Relaxed structures: Fm-3m Rh(100) on Cmcm ZrSi(010)

2 cells of Rh(100) on 1 of ZrSi(010), with [010] along [001]; the film is strained by −0.8% and −1.2% in the plane and +0.9% along its normal. The learned potential PET-MAD placed the film on the substrate, for up to three pairs of terminations. DFT then relaxed up to 6 Å on each side of the interface, with the rest of the substrate held and the rest of the film rigid, and the same atoms of each slab alone.

The interface (Rh14Si6Zr6), relaxed in r2SCAN+rVV10:
26
Lattice="3.7506 0 0 0 3.7628 0 0 0 40.32" pbc="T T F"
Si 0.936 3.761 7.06
Zr 2.811 1.88 7.572
Zr 0.937 3.762 9.758
Si 2.812 1.882 10.359
Si 0.938 1.881 11.92
Zr 2.813 0 12.592
Zr 0.938 1.881 14.67
Si 2.813 0 15.342
Si 0.938 0.001 16.897
Zr 2.814 1.883 17.553
Zr 0.94 0.003 19.661
Si 2.816 1.885 20.354
Rh 2.816 0.004 21.876
Rh 0.941 1.886 21.873
Rh 2.817 1.886 23.826
Rh 0.941 0.005 23.868
Rh 2.817 0.005 25.719
Rh 0.942 1.886 25.72
Rh 0.942 0.005 27.633
Rh 2.817 1.887 27.633
Rh 2.817 0.006 29.544
Rh 0.942 1.887 29.544
Rh 0.942 0.004 31.449
Rh 2.817 1.885 31.449
Rh 2.819 0.005 33.282
Rh 0.944 1.886 33.282

The strained slab of Fm-3m Rh(100) alone (Rh14), relaxed in r2SCAN+rVV10:
14
Lattice="3.7506 0 0 0 3.7628 0 0 0 25.6" pbc="T T F"
Rh 2.823 0.013 7.134
Rh 0.947 1.894 7.134
Rh 0.947 0.012 8.979
Rh 2.822 1.894 8.979
Rh 2.822 0.013 10.895
Rh 0.947 1.894 10.895
Rh 0.947 0.013 12.801
Rh 2.822 1.894 12.801
Rh 2.822 0.013 14.712
Rh 0.947 1.895 14.712
Rh 0.947 0.011 16.617
Rh 2.822 1.893 16.617
Rh 2.825 0.012 18.45
Rh 0.949 1.894 18.45
